Relaxed structures: FrTl2F7

One point defect at a time was put into FrTl2F7: F vacancy (5-fold site); Tl interstitial; H interstitial. The perfect cell has 30 atoms. Its lattice was held, and the atoms relaxed.

FrTl2F7 (Cmmm), relaxed in r2SCAN+D4:
{"group": "Cmmm", "cell": {"a": 6.834, "b": 11.694, "c": 4.392}, "sites": [["F", "2c", 0, 0.5, 0.5], ["F", "4i", 0, 0.2987, 0], ["F", "8q", 0.1889, 0.1481, 0.5], ["Fr", "2a", 0, 0, 0], ["Tl", "4j", 0, 0.31, 0.5]]}

A neutral F vacancy (5-fold site) in FrTl2F7 (Cmmm), 30-atom cell, relaxed in r2SCAN:
29
Lattice="3.4274 -5.8604 4.3988 3.4274 5.8604 4.3988 -6.8548 0 4.3988" pbc="T T T"
F 1.272 -1.679 1.94
F 0.242 -3.363 4.435
F 3.247 -2.147 4.402
Fr 0.404 0.048 4.363
F 3.323 2.269 4.398
F 0.226 3.483 4.397
F -1.354 -1.682 6.45
F -1.108 1.695 6.467
F 2.282 -4.075 6.628
Tl -0.025 -3.658 6.589
Tl -3.441 -2.201 6.583
Tl 3.241 -2.085 6.622
Tl -3.214 2.148 6.593
Tl 3.447 2.329 6.627
Tl 0.051 3.682 6.601
F -2.132 4.13 6.622
F -2.157 -4.128 6.735
F 3.593 0.06 6.667
F 1.376 1.758 6.746
F 1.131 -1.692 6.83
F -3.65 0.048 6.82
F 2.158 4.216 6.823
Fr 6.417 -0.122 8.719
F 0.052 -3.757 8.779
F -0.082 3.46 8.775
Fr -0.194 0.018 8.878
F 3.481 0.019 10.597
F -1.46 -2.31 10.831
F -1.286 1.806 11.029

A neutral F vacancy (5-fold site) in FrTl2F7 (Cmmm), 30-atom cell, relaxed in PBEsol:
29
Lattice="3.4281 -5.8473 4.3976 3.4281 5.8473 4.3976 -6.8563 0 4.3976" pbc="T T T"
F 1.268 -1.667 1.941
F 0.238 -3.336 4.437
F 3.238 -2.123 4.404
Fr 0.401 0.035 4.367
F 3.325 2.272 4.392
F 0.236 3.451 4.391
F -1.358 -1.66 6.47
F -1.103 1.675 6.471
F 2.296 -4.079 6.62
Tl -0.027 -3.649 6.589
Tl -3.444 -2.191 6.583
Tl 3.242 -2.089 6.622
Tl -3.208 2.153 6.591
Tl 3.449 2.321 6.626
Tl 0.054 3.669 6.595
F -2.134 4.132 6.61
F -2.161 -4.124 6.729
F 3.609 0.051 6.683
F 1.375 1.736 6.735
F 1.127 -1.681 6.837
F -3.689 0.068 6.818
F 2.163 4.214 6.814
Fr 6.417 -0.129 8.715
F 0.047 -3.764 8.779
F -0.083 3.444 8.771
Fr -0.191 0.025 8.874
F 3.489 0.019 10.578
F -1.452 -2.289 10.819
F -1.28 1.79 11.03

A neutral F vacancy (5-fold site) in FrTl2F7 (Cmmm), 30-atom cell, relaxed in r2SCAN+D4:
29
Lattice="3.4171 -5.8469 4.3922 3.4171 5.8469 4.3922 -6.8341 0 4.3922" pbc="T T T"
F 1.266 -1.668 1.923
F 0.258 -3.347 4.43
F 3.237 -2.143 4.396
Fr 0.426 0.054 4.357
F 3.299 2.258 4.393
F 0.242 3.465 4.392
F -1.344 -1.683 6.425
F -1.106 1.688 6.445
F 2.276 -4.072 6.626
Tl -0.024 -3.652 6.577
Tl -3.428 -2.2 6.571
Tl 3.233 -2.08 6.616
Tl -3.208 2.143 6.583
Tl 3.432 2.331 6.62
Tl 0.047 3.677 6.592
F -2.13 4.127 6.617
F -2.152 -4.126 6.733
F 3.575 0.063 6.665
F 1.365 1.754 6.746
F 1.129 -1.683 6.832
F -3.629 0.041 6.824
F 2.149 4.219 6.829
Fr 6.392 -0.116 8.709
F 0.044 -3.758 8.764
F -0.086 3.445 8.76
Fr -0.207 0.013 8.862
F 3.47 0.019 10.548
F -1.452 -2.293 10.805
F -1.282 1.8 11.008

A neutral H interstitial in FrTl2F7 (Cmmm), 30-atom cell, spin-polarized, relaxed in r2SCAN:
31
Lattice="3.4274 -5.8604 4.3988 3.4274 5.8604 4.3988 -6.8548 0 4.3988" pbc="T T T"
F -3.456 0 2.223
F 1.275 -1.738 2.348
F 1.275 1.738 2.348
F -0.174 -3.497 4.396
F 3.416 -2.494 4.401
Fr -6.841 0 4.404
Fr -0.358 0 4.419
H 3.305 0 4.392
F 3.416 2.494 4.401
F -0.174 3.497 4.396
F -3.457 0 6.276
F 1.273 -1.729 6.435
F 1.273 1.729 6.435
F 2.094 -4.106 6.548
F 2.094 4.106 6.548
F -2.151 -4.107 6.628
Tl -0.029 -3.617 6.596
Tl -3.463 -2.22 6.603
Tl 3.402 -2.218 6.595
Tl -3.463 2.22 6.603
Tl 3.402 2.218 6.595
Tl -0.029 3.617 6.596
F -2.151 4.107 6.628
F -1.336 -1.729 6.756
F -1.336 1.729 6.756
F 3.391 0 6.91
F 0.095 -3.495 8.799
Fr 0.265 0 8.772
F 0.095 3.495 8.799
F -1.332 -1.735 10.872
F -1.332 1.735 10.872

A neutral H interstitial in FrTl2F7 (Cmmm), 30-atom cell, spin-polarized, relaxed in PBEsol:
31
Lattice="3.4281 -5.8473 4.3976 3.4281 5.8473 4.3976 -6.8563 0 4.3976" pbc="T T T"
F 1.268 -1.714 2.338
F -3.455 0 2.293
F 1.268 1.714 2.338
F -0.157 -3.512 4.404
F 3.425 -2.463 4.408
Fr -6.827 0 4.415
Fr -0.296 0 4.429
F 3.425 2.463 4.408
F -0.157 3.512 4.404
F -3.463 0 6.219
F 1.261 -1.726 6.477
F 1.261 1.726 6.477
F -2.155 -4.113 6.63
F 2.1 -4.119 6.559
Tl -0.031 -3.61 6.61
Tl -3.465 -2.214 6.604
Tl 3.4 -2.228 6.603
Tl -3.465 2.214 6.604
Tl 3.4 2.228 6.603
Tl -0.031 3.61 6.61
F -2.155 4.113 6.63
F 2.1 4.119 6.559
F -1.339 -1.708 6.727
F 3.384 0 6.747
F -1.339 1.708 6.727
H -3.505 0 8.6
F 0.07 -3.422 8.805
Fr 0.192 0 8.792
F 0.07 3.422 8.805
F -1.327 -1.728 10.933
F -1.327 1.728 10.933

A neutral H interstitial in FrTl2F7 (Cmmm), 30-atom cell, spin-polarized, relaxed in r2SCAN+D4:
31
Lattice="3.4171 -5.8469 4.3922 3.4171 5.8469 4.3922 -6.8341 0 4.3922" pbc="T T T"
F -3.446 0 2.218
F 1.269 -1.731 2.355
F 1.269 1.731 2.355
F -0.186 -3.485 4.388
F 3.405 -2.495 4.394
Fr -6.824 0 4.397
Fr -0.38 0 4.414
H 3.295 0 4.387
F 3.405 2.495 4.394
F -0.186 3.485 4.388
F -3.448 0 6.243
F 1.268 -1.718 6.409
F 1.268 1.718 6.409
F 2.089 -4.097 6.531
F 2.089 4.097 6.531
F -2.146 -4.097 6.623
Tl -0.029 -3.605 6.586
Tl -3.452 -2.212 6.593
Tl 3.393 -2.21 6.584
Tl -3.452 2.212 6.593
Tl 3.393 2.21 6.584
Tl -0.029 3.605 6.586
F -2.146 4.097 6.623
F -1.33 -1.718 6.763
F -1.33 1.718 6.763
F 3.383 0 6.927
F 0.109 -3.486 8.786
Fr 0.291 0 8.757
F 0.109 3.486 8.786
F -1.326 -1.728 10.844
F -1.326 1.728 10.844
